Relaxed structures from a DFT study of F on O's site next to interstitial H in ZrSiO4 (I41/amd)

They can include metastable forms and reference structures, such as a clean host or a free molecule. Learned potentials proposed many of the starting structures, and made any amorphous part.

A periodic cell (FHO119Si30Zr30, charge -1, net moment 1 μB), relaxed in DD-r2SCAN (25.7% exact exchange):
181
Lattice="-9.8774 3.2925 -8.9279 3.2925 9.8774 8.9279 9.8774 -3.2925 -8.9279" pbc="T T T"
O -0.016 1.218 -15.929
Si -0.01 0.003 -14.867
O 1.211 3.291 -14.449
O 1.209 0.001 -13.812
Zr 3.294 0.002 -13.384
Si -0.007 3.294 -13.39
O -3.245 2.092 -12.994
O 3.297 2.083 -12.959
O -0.007 2.083 -12.324
O -0.015 4.501 -12.322
Si -3.319 3.282 -11.906
Si 3.289 3.299 -11.9
O 2.089 0 -11.488
O 4.509 -0.007 -11.484
O 2.014 6.586 -11.455
O -4.533 3.241 -10.836
O -2.107 3.295 -10.834
O 2.073 3.305 -10.841
O 4.499 3.303 -10.836
Si 3.297 -0.001 -10.42
Zr -6.642 3.308 -10.364
Zr -0.015 3.293 -10.416
Si 3.237 6.593 -10.405
O 6.611 -1.212 -10.011
O 0.016 1.212 -9.985
O 6.611 1.215 -10.014
O -0.03 5.372 -9.989
O 3.292 1.219 -9.368
O -3.312 5.368 -9.356
O -3.278 1.202 -9.341
O 3.26 5.389 -9.329
O 3.265 7.811 -9.344
Si 6.607 0.004 -8.954
Zr 9.844 -3.271 -8.907
Si 0.013 0.001 -8.918
Zr -3.307 3.28 -8.932
Zr 3.283 3.307 -8.932
Si -0.012 6.585 -8.927
O -7.809 3.315 -8.472
O -5.386 3.319 -8.49
O -1.224 3.282 -8.5
O 1.192 3.315 -8.521
O 5.369 3.284 -8.502
O 5.386 -0.012 -7.92
O 7.802 0.016 -7.869
O -1.22 6.584 -7.863
O 1.2 6.586 -7.862
O 5.376 6.607 -7.854
O 1.22 0.003 -7.847
Si 6.59 3.306 -7.451
Zr 3.313 0.029 -7.45
Si -6.589 3.305 -7.419
Si -0.005 3.289 -7.442
Zr -3.297 6.583 -7.441
Zr 3.292 6.595 -7.435
O 3.21 2.129 -7.073
O -3.301 2.079 -7.022
O -3.298 4.498 -7.02
O 3.294 4.525 -7.003
O 3.283 8.674 -7.008
O 6.561 -2.069 -6.382
O 0.017 2.078 -6.375
O 6.63 2.101 -6.382
O -6.587 4.513 -6.354
O 0.001 4.499 -6.373
O 6.576 4.513 -6.38
O 0.007 8.664 -6.381
Zr 6.575 0.019 -5.983
Si -3.294 3.287 -5.956
Si 3.281 3.293 -5.963
Zr 0.002 6.589 -5.954
Zr 6.59 6.588 -5.953
Zr 0.052 -0.007 -5.929
Zr -6.583 6.596 -5.941
O 4.522 0.329 -5.709
O 2.164 -0.079 -5.52
O 8.671 0.023 -5.537
O -4.498 6.581 -5.529
O -2.078 6.556 -5.546
O 2.086 6.579 -5.528
O 4.507 6.59 -5.524
O -4.504 3.282 -4.891
O -2.077 3.275 -4.897
O 2.085 3.272 -4.877
O 4.498 3.269 -4.903
O 8.662 3.295 -4.888
O -2.059 9.821 -4.933
O 2.076 9.873 -4.875
Si 3.452 -0.065 -4.495
Zr 0.001 3.291 -4.466
Zr 6.578 3.285 -4.474
Si -3.278 6.553 -4.467
Si 3.296 6.571 -4.46
Zr -0.024 9.876 -4.446
H 4.348 -1.137 -4.081
O 0.019 7.78 -4.052
O 0.024 1.214 -4.041
O 6.558 1.214 -4.033
O 0.009 5.365 -4.038
O 6.58 5.369 -4.044
O -6.599 7.793 -4.048
O 6.585 7.793 -4.04
O 3.344 1.124 -3.369
O -3.295 1.205 -3.406
O -3.293 5.327 -3.421
O 3.295 5.353 -3.403
O 9.868 5.37 -3.401
O -3.239 7.722 -3.382
O 3.297 7.782 -3.392
Si -0.012 0.023 -2.951
Zr -3.286 3.282 -2.982
Zr 3.293 3.251 -2.986
Zr 9.855 3.292 -2.977
Si 0.01 6.581 -2.977
Si 6.579 6.58 -2.978
Zr -3.337 9.86 -2.969
Zr 3.295 9.873 -2.973
O -1.198 3.288 -2.561
O 5.359 3.289 -2.558
O 7.776 3.289 -2.559
O -5.474 9.857 -2.56
O -1.152 9.855 -2.566
O 1.219 3.277 -2.542
O 1.252 9.874 -2.532
O -1.193 6.573 -1.905
O 1.222 6.587 -1.912
O 5.37 6.578 -1.912
O 7.789 6.583 -1.914
O 1.13 0.137 -1.809
Si 0.002 3.297 -1.482
Si 6.569 3.289 -1.491
Zr -3.286 6.603 -1.507
Zr 3.294 6.582 -1.484
Zr 9.864 6.581 -1.491
Si 0.023 9.87 -1.488
O 3.285 2.086 -1.054
O 3.293 4.503 -1.067
O 9.855 4.504 -1.061
O 3.314 8.666 -1.057
O -3.293 8.664 -1.026
O -3.278 11.127 -1.027
O -0.035 2.109 -0.392
O 0.013 4.515 -0.427
O 6.576 4.5 -0.429
O 0.023 8.665 -0.409
O 6.581 8.663 -0.435
Si 3.288 3.303 0.006
Zr 0.002 6.591 0
Zr 6.582 6.59 0.003
Si -3.285 9.893 0.008
O -2.076 6.6 0.415
O 2.085 6.59 0.428
O 4.502 6.593 0.431
O 8.658 6.579 0.417
O 11.069 6.596 0.426
O 2.078 3.297 1.071
O 4.498 3.295 1.07
O -2.076 9.886 1.08
O 2.097 9.877 1.075
Zr -0.003 3.303 1.496
Si 3.292 6.592 1.499
Si 9.86 6.59 1.494
Zr 0.017 9.875 1.491
O 0.003 5.38 1.91
O 6.565 5.371 1.892
O 0.002 7.797 1.917
O 6.623 7.799 1.905
O 3.287 5.376 2.556
O 3.289 7.802 2.566
O -3.291 11.967 2.565
Si 0.001 6.586 2.98
Si 6.59 6.58 2.967
O -1.202 9.873 3.398
O 1.228 9.88 3.4
O 1.207 6.581 4.048
O 5.364 6.595 4.014
Zr 3.294 6.594 4.491
Si 0.012 9.871 4.459
O 3.261 8.683 4.915
F 5.811 8.724 5.711
O 2.045 9.885 7.015

A periodic cell (FHO119Si30Zr30, charge +2), relaxed in r2SCAN:
181
Lattice="-9.9343 3.3114 -8.9818 3.3114 9.9343 8.9818 9.9343 -3.3114 -8.9818" pbc="T T T"
O -0.005 1.225 -16.041
Si -0.028 0.008 -14.967
O 1.191 3.313 -14.557
O 1.178 0 -13.881
Zr 3.304 0.018 -13.475
Si -0.017 3.302 -13.475
O 3.299 2.098 -13.05
F -3.306 2.098 -12.934
O -0.014 2.087 -12.397
O -0.017 4.525 -12.41
Zr 0.017 -0.001 -11.963
Si 3.312 3.315 -11.978
Si -3.306 3.435 -11.917
O 4.529 0.007 -11.551
O 2.09 6.62 -11.554
O 2.092 -0.002 -11.544
O -4.536 3.328 -10.914
O -2.08 3.323 -10.911
O 2.094 3.318 -10.905
O 4.53 3.312 -10.907
Si 3.316 0.001 -10.475
Zr -6.64 3.32 -10.481
Zr 0.023 3.307 -10.478
Si 3.304 6.625 -10.476
O -0.005 1.21 -10.055
O 6.631 1.228 -10.069
O -0.002 5.397 -10.063
O 6.608 -1.227 -10.046
O -3.306 1.226 -9.41
O 3.305 1.222 -9.403
O -3.308 5.397 -9.41
O 3.308 5.407 -9.404
O 3.302 7.844 -9.402
Si 6.622 0.011 -9.009
Zr -9.921 3.307 -8.975
Zr 3.314 3.322 -8.985
Si 0.001 6.613 -8.99
Zr -3.31 3.308 -8.947
O -7.843 3.321 -8.56
O -5.405 3.322 -8.56
O -1.215 3.291 -8.563
O 1.224 3.291 -8.56
O 5.404 3.353 -8.568
O 1.22 -0.017 -7.91
O 7.832 0.019 -7.912
O 5.414 0.053 -7.914
O -1.216 6.616 -7.912
O 1.214 6.607 -7.908
O 5.404 6.646 -7.912
Zr 3.289 0.021 -7.498
Si -6.623 3.331 -7.488
Si 0.003 3.276 -7.493
Si 6.625 3.414 -7.514
Zr -3.316 6.618 -7.483
Zr 3.315 6.623 -7.483
O -3.315 2.092 -7.059
O 3.341 2.089 -7.054
O -3.304 4.525 -7.057
O 3.311 4.529 -7.063
O 3.291 8.72 -7.052
O 6.366 -2.083 -6.448
O 0.011 2.066 -6.413
O 6.631 2.185 -6.437
O -6.635 4.544 -6.411
O -0.001 4.495 -6.421
O 6.621 4.589 -6.407
O 0.022 8.697 -6.384
Zr 6.655 0.227 -6.089
Si -3.313 3.308 -5.981
Si 3.32 3.315 -5.986
Zr 0.003 6.541 -6.012
Zr -6.623 6.629 -5.985
Zr 6.62 6.671 -5.99
O 2.139 -0.01 -5.581
O -4.526 6.624 -5.566
O -2.083 6.626 -5.566
O 2.082 6.611 -5.563
O 4.524 6.635 -5.564
O 4.61 -0.039 -5.539
O 8.662 -0.047 -5.542
O 2.019 9.989 -4.952
O -4.534 3.316 -4.913
O -2.092 3.299 -4.913
O 2.101 3.304 -4.915
O 4.546 3.318 -4.918
O 8.702 3.315 -4.916
O -2.066 9.909 -4.91
Si 3.348 -0.007 -4.497
Zr 0.003 3.269 -4.49
Zr 6.623 3.397 -4.469
Si -3.306 6.624 -4.495
Si 3.305 6.624 -4.493
Zr -0.003 9.726 -4.409
O 0.008 1.196 -4.066
O 6.637 1.214 -4.105
O 0 5.354 -4.074
O 6.619 5.435 -4.056
O -6.623 7.843 -4.07
O 0.004 7.765 -4.05
O 6.617 7.866 -4.066
O -3.311 1.214 -3.415
O 3.332 1.215 -3.43
O -3.307 5.407 -3.424
O 3.32 5.408 -3.417
O 9.928 5.404 -3.417
O -3.3 7.846 -3.421
O 3.278 7.85 -3.426
Zr -3.312 3.315 -3.004
Zr 3.309 3.314 -2.996
Zr 9.939 3.306 -2.997
Si 0.002 6.535 -2.972
Si 6.619 6.657 -2.987
Zr -3.335 9.937 -2.978
O -1.22 3.29 -2.568
O 1.22 3.297 -2.569
O 5.413 3.307 -2.575
O 7.838 3.318 -2.57
O -5.409 9.937 -2.567
O -1.205 9.921 -2.572
O 1.204 9.915 -2.578
O 1.22 -0.009 -1.92
O -1.218 6.59 -1.918
O 1.221 6.585 -1.915
O 5.401 6.645 -1.916
O 7.837 6.64 -1.917
Si 0 3.299 -1.498
Si 6.624 3.313 -1.49
Zr -3.314 6.633 -1.512
Zr 3.311 6.62 -1.496
Zr 9.933 6.619 -1.522
Si 0.001 9.93 -1.475
O 3.313 2.096 -1.079
O 3.326 4.532 -1.073
O 9.949 4.53 -1.07
O -3.31 8.732 -1.077
O 3.305 8.712 -1.075
O -3.305 11.164 -1.08
O 0.002 2.087 -0.417
O 0 4.519 -0.422
O 6.616 4.531 -0.421
O 0.005 8.709 -0.418
O 6.634 8.722 -0.407
Si 3.32 3.313 -0.003
Zr 0.005 6.614 0.009
Zr 6.612 6.616 -0.007
Si 3.305 9.926 0.003
Si -3.309 9.951 0
O 8.709 6.547 0.414
O 2.098 6.616 0.426
O 4.543 6.642 0.44
O -2.09 6.669 0.414
O 11.161 6.66 0.466
O 2.098 3.317 1.069
O 4.533 3.306 1.075
O 2.093 9.927 1.08
O -2.09 9.955 1.071
Zr 0.029 3.304 1.482
Si 9.922 6.519 1.461
Si 3.313 6.621 1.501
Zr 0 9.927 1.508
O -0.029 5.393 1.927
O 6.608 5.401 1.923
O 0.001 7.834 1.923
O 6.762 7.841 1.955
H 8.697 7.979 2.512
O 3.313 5.403 2.571
O 3.314 7.836 2.577
O -3.319 12.052 2.571
Si -0.009 6.618 2.996
Si 6.626 6.6 3.008
Zr 3.314 9.916 3.002
O -1.22 9.94 3.418
O 1.22 9.928 3.42
O 1.21 6.614 4.068
O 5.412 6.633 4.073
Zr 3.302 6.617 4.491
Si -0.001 9.933 4.489
O 3.315 8.704 4.918
O 6.652 8.709 5.558
Si 3.309 9.918 5.995
O 2.093 9.928 7.072

A periodic cell (FHO119Si30Zr30), relaxed in r2SCAN:
181
Lattice="-9.9343 3.3114 -8.9818 3.3114 9.9343 8.9818 9.9343 -3.3114 -8.9818" pbc="T T T"
O -0.019 1.221 -16.027
O 1.244 3.317 -14.538
O 1.218 0.001 -13.893
Zr 3.307 -0.004 -13.46
Si 0.002 3.328 -13.493
F -2.598 2.019 -13.306
O 3.316 2.093 -13.039
O -0.008 2.093 -12.435
O -0.022 4.525 -12.395
H -4.364 2.194 -12.317
Si 3.296 3.313 -11.97
Si -3.508 3.297 -11.9
O 2.091 6.616 -11.555
O 2.091 -0.003 -11.55
O 4.529 -0.003 -11.548
O -2.19 3.231 -10.918
O 2.069 3.311 -10.906
O 4.517 3.317 -10.897
O -4.572 3.691 -10.7
Si 3.31 0.001 -10.477
Zr -0.055 3.302 -10.504
Si 3.309 6.62 -10.48
Zr -6.635 3.338 -10.436
O 6.616 -1.222 -10.061
O -0.005 1.219 -10.07
O 6.621 1.221 -10.066
O -0.017 5.395 -10.057
O -3.367 1.234 -9.42
O 3.309 1.219 -9.405
O 3.31 5.403 -9.406
O 3.308 7.842 -9.413
O -3.22 5.452 -9.346
Si 0 0.006 -8.988
Si 6.62 0.002 -8.999
Zr -3.337 3.349 -8.955
Zr 3.296 3.309 -8.985
Si 0.002 6.616 -8.986
O -1.226 3.309 -8.573
O 1.21 3.302 -8.567
O 5.402 3.312 -8.561
O -7.858 3.319 -8.542
O -5.424 3.29 -8.494
O 1.219 0.004 -7.913
O 5.411 0.011 -7.916
O 7.844 0.004 -7.931
O -1.201 6.641 -7.895
O 1.225 6.613 -7.917
O 5.405 6.623 -7.912
Zr 3.316 -0.004 -7.481
Si -6.652 3.304 -7.452
Si -0.008 3.304 -7.498
Si 6.62 3.317 -7.49
Zr -3.298 6.637 -7.477
Zr 3.317 6.617 -7.489
O 3.322 2.085 -7.055
O 3.311 4.523 -7.061
O 3.332 8.711 -7.078
O -3.309 2.093 -7.049
O -3.31 4.538 -7.039
O 6.582 -2.1 -6.427
O -0.007 2.091 -6.417
O 6.624 2.09 -6.42
O -6.643 4.529 -6.39
O -0.007 4.522 -6.421
O 6.617 4.519 -6.402
O -0.002 8.711 -6.412
Zr 0.006 0.002 -5.989
Zr 6.67 0.012 -6.042
Si -3.314 3.311 -5.978
Si 3.316 3.306 -5.985
Zr -6.613 6.623 -5.979
Zr 0.007 6.603 -5.998
Zr 6.622 6.611 -5.979
Si 3.32 9.918 -5.995
O 4.559 -0.057 -5.553
O 2.111 0.004 -5.565
O 8.776 0.128 -5.647
O -4.524 6.63 -5.561
O -2.084 6.629 -5.555
O 2.095 6.62 -5.567
O 4.529 6.613 -5.565
O -4.534 3.307 -4.909
O -2.094 3.311 -4.907
O 2.094 3.309 -4.917
O 4.534 3.304 -4.91
O 8.712 3.296 -4.924
O 2.104 9.834 -4.928
O -2.078 9.966 -4.913
Si 3.328 -0.007 -4.484
Zr 0.001 3.305 -4.494
Zr 6.62 3.273 -4.481
Si -3.308 6.627 -4.488
Si 3.312 6.616 -4.491
Zr 0.023 9.874 -4.511
O 6.585 1.111 -4.099
O 0.002 1.216 -4.07
O 0 5.396 -4.07
O 6.618 5.38 -4.061
O -6.622 7.844 -4.063
O 0.014 7.826 -4.078
O 6.621 7.826 -4.063
O -3.309 1.215 -3.419
O 3.325 1.222 -3.422
O -3.314 5.408 -3.417
O 3.311 5.397 -3.42
O 9.931 5.399 -3.423
O -3.311 7.848 -3.417
O 3.32 7.832 -3.414
Si -0.002 0.001 -2.992
Zr -3.312 3.31 -2.997
Zr 3.31 3.306 -2.988
Zr 9.934 3.308 -2.998
Si 0.001 6.611 -2.994
Si 6.621 6.606 -2.995
Zr -3.314 9.943 -2.987
Zr 3.312 9.931 -3.005
O -1.22 3.306 -2.569
O 1.215 3.314 -2.577
O 5.41 3.281 -2.553
O 7.836 3.29 -2.581
O -5.405 9.933 -2.568
O -1.208 9.895 -2.595
O 1.213 9.944 -2.581
O 1.205 0.017 -1.909
O -1.22 6.628 -1.927
O 1.22 6.623 -1.925
O 5.404 6.62 -1.921
O 7.841 6.616 -1.926
Si 0.001 3.312 -1.499
Si 6.635 3.312 -1.485
Zr -3.319 6.629 -1.499
Zr 3.315 6.627 -1.498
Zr 9.929 6.617 -1.504
Si -0.004 9.944 -1.502
O 3.252 2.114 -1.061
O 3.323 4.542 -1.07
O 9.934 4.52 -1.081
O -3.31 8.723 -1.073
O 3.311 8.721 -1.078
O -3.282 11.161 -1.064
O 0.003 2.098 -0.42
O 0.007 4.536 -0.433
O 6.621 4.55 -0.433
O 0.01 8.727 -0.426
O 6.626 8.717 -0.423
Si 3.314 3.328 0.007
Zr 0.004 6.634 -0.003
Zr 6.619 6.626 -0.003
Zr 13.235 6.625 -0.002
Si -3.305 9.938 0.005
O -2.094 6.628 0.421
O 2.098 6.634 0.421
O 4.532 6.629 0.426
O 8.71 6.605 0.411
O 11.145 6.618 0.424
O 2.105 3.336 1.088
O 4.541 3.305 1.069
O -2.096 9.925 1.086
O 2.091 9.947 1.065
Zr 0.024 3.329 1.488
Si 3.313 6.628 1.497
Si 9.92 6.615 1.488
Zr -0.003 9.946 1.494
O 0.027 5.429 1.893
O 6.635 5.412 1.929
O 6.621 7.844 1.916
O -0.005 7.856 1.923
O 3.321 5.411 2.572
O 3.312 7.846 2.571
O -3.347 12.019 2.597
Si 0.001 6.63 2.987
Si 6.632 6.634 2.997
O -1.218 9.935 3.421
O 1.223 9.933 3.417
O 1.216 6.622 4.065
O 5.415 6.63 4.071
Zr 3.314 6.623 4.49
Si 0.003 9.932 4.488
O 3.317 8.715 4.918
O 6.583 8.726 5.595
O 2.085 9.933 7.056

A periodic cell (FHO119Si30Zr30, charge -1, net moment 1 μB), relaxed in r2SCAN:
181
Lattice="-9.9343 3.3114 -8.9818 3.3114 9.9343 8.9818 9.9343 -3.3114 -8.9818" pbc="T T T"
O -0.013 1.225 -16.026
O 1.221 3.311 -14.539
O 1.217 -0.002 -13.895
Zr 3.313 0.001 -13.467
Si -0.003 3.314 -13.472
O -3.273 2.105 -13.073
O 3.316 2.093 -13.041
O -0.004 2.093 -12.401
O -0.007 4.53 -12.397
Si -3.326 3.306 -11.978
Si 3.309 3.316 -11.974
O 2.098 -0.001 -11.558
O 4.536 -0.004 -11.554
O 2.046 6.623 -11.532
O -4.538 3.275 -10.894
O -2.103 3.313 -10.904
O 2.087 3.32 -10.905
O 4.526 3.32 -10.903
Si 3.315 -0.001 -10.484
Zr -0.011 3.312 -10.479
Si 3.272 6.627 -10.469
Zr -6.672 3.314 -10.44
O 6.649 -1.221 -10.074
O 6.649 1.22 -10.075
O -0.022 5.404 -10.051
O 0.01 1.218 -10.049
O -3.298 1.212 -9.396
O 3.31 1.225 -9.424
O -3.323 5.404 -9.409
O 3.283 5.416 -9.385
O 3.296 7.854 -9.403
Zr 9.907 -3.29 -8.964
Si 0.009 0 -8.974
Si 6.646 0.001 -9.008
Zr -3.326 3.306 -8.989
Zr 3.302 3.324 -8.985
Si -0.009 6.623 -8.981
O -1.23 3.304 -8.552
O 1.202 3.332 -8.572
O 5.401 3.303 -8.554
O -7.86 3.315 -8.52
O -5.416 3.325 -8.545
O 5.416 -0.013 -7.969
O 1.226 0.002 -7.898
O 7.847 0.014 -7.916
O -1.226 6.624 -7.909
O 1.209 6.626 -7.907
O 5.403 6.63 -7.898
Zr 3.33 0.028 -7.498
Si -6.629 3.316 -7.468
Si -0.005 3.309 -7.487
Si 6.629 3.324 -7.495
Zr -3.315 6.624 -7.485
Zr 3.31 6.632 -7.479
O -3.319 2.093 -7.063
O 3.235 2.136 -7.115
O -3.316 4.531 -7.061
O 3.312 4.549 -7.044
O 3.298 8.719 -7.049
O 6.596 -2.083 -6.417
O 0.015 2.09 -6.413
O 6.671 2.111 -6.421
O -6.624 4.535 -6.397
O 0.001 4.527 -6.411
O 6.615 4.538 -6.416
O 0 8.716 -6.414
Zr 0.046 -0.007 -5.967
Zr 6.615 0.021 -6.019
Si -3.313 3.311 -5.992
Si 3.302 3.309 -5.997
Zr -6.621 6.631 -5.981
Zr 0.002 6.627 -5.988
Zr 6.626 6.624 -5.986
Si 3.303 9.936 -5.978
O 4.551 0.316 -5.74
O 2.17 -0.075 -5.563
O 8.722 0.021 -5.571
O -4.525 6.629 -5.56
O -2.089 6.609 -5.573
O 2.095 6.616 -5.56
O 4.533 6.627 -5.556
O -4.53 3.309 -4.918
O -2.089 3.304 -4.924
O 2.098 3.286 -4.905
O 4.527 3.283 -4.93
O 8.714 3.316 -4.916
O -2.083 9.889 -4.933
O 2.088 9.931 -4.906
Si 3.463 -0.073 -4.53
Zr 0.003 3.309 -4.492
Zr 6.62 3.305 -4.499
Si -3.301 6.614 -4.49
Si 3.313 6.607 -4.485
Zr -0.017 9.936 -4.477
H 4.344 -1.159 -4.091
O 0.02 1.221 -4.069
O 6.606 1.223 -4.06
O 0.009 5.398 -4.064
O 6.618 5.401 -4.068
O -6.637 7.838 -4.073
O 0.015 7.832 -4.072
O 6.623 7.839 -4.064
O 3.359 1.116 -3.395
O -3.316 1.217 -3.428
O -3.312 5.382 -3.433
O 3.314 5.38 -3.421
O 9.926 5.404 -3.422
O -3.271 7.805 -3.402
O 3.313 7.827 -3.412
Si -0.015 0.023 -2.97
Zr -3.305 3.308 -3.002
Zr 3.315 3.264 -3.001
Zr 9.92 3.313 -2.994
Si 0.01 6.62 -2.994
Si 6.618 6.619 -2.995
Zr -3.344 9.935 -2.975
Zr 3.312 9.93 -2.991
O -1.206 3.31 -2.577
O 1.227 3.296 -2.559
O 5.396 3.31 -2.575
O 7.828 3.312 -2.573
O -5.474 9.894 -2.571
O -1.183 9.93 -2.575
O 1.243 9.933 -2.556
O -1.204 6.614 -1.919
O 1.229 6.626 -1.922
O 5.4 6.617 -1.922
O 7.835 6.621 -1.924
O 1.133 0.148 -1.822
Si 0.003 3.317 -1.492
Si 6.612 3.311 -1.499
Zr -3.306 6.634 -1.512
Zr 3.314 6.618 -1.494
Zr 9.922 6.62 -1.5
Si 0.014 9.933 -1.496
O 3.314 2.101 -1.071
O 3.313 4.531 -1.073
O 9.918 4.531 -1.068
O 3.326 8.715 -1.066
O -3.32 8.708 -1.048
O -3.317 11.161 -1.047
O -0.037 2.122 -0.393
O 0.013 4.544 -0.43
O 6.615 4.53 -0.428
O 0.015 8.716 -0.417
O 6.62 8.712 -0.437
Si 3.31 3.318 0.002
Zr 0.003 6.63 0
Zr 6.621 6.629 0.004
Si -3.311 9.935 0.009
O -2.088 6.64 0.416
O 2.097 6.629 0.43
O 4.532 6.631 0.434
O 8.707 6.617 0.42
O 11.135 6.632 0.43
O 2.092 3.312 1.075
O 4.527 3.313 1.077
O -2.09 9.935 1.081
O 2.105 9.931 1.081
Zr -0.001 3.321 1.504
Si 3.313 6.629 1.507
Si 9.917 6.627 1.502
Zr 0.014 9.935 1.5
O 0.004 5.411 1.92
O 6.609 5.404 1.912
O 0.002 7.844 1.926
O 6.662 7.845 1.922
O 3.308 5.405 2.572
O 3.312 7.845 2.583
O -3.307 12.03 2.582
Si 0.002 6.626 2.997
Si 6.626 6.621 2.993
O -1.212 9.93 3.417
O 1.231 9.94 3.417
O 1.217 6.62 4.071
O 5.397 6.63 4.053
Zr 3.312 6.63 4.515
Si 0.01 9.932 4.486
O 3.269 8.731 4.943
F 5.791 8.742 5.734
O 2.053 9.942 7.058
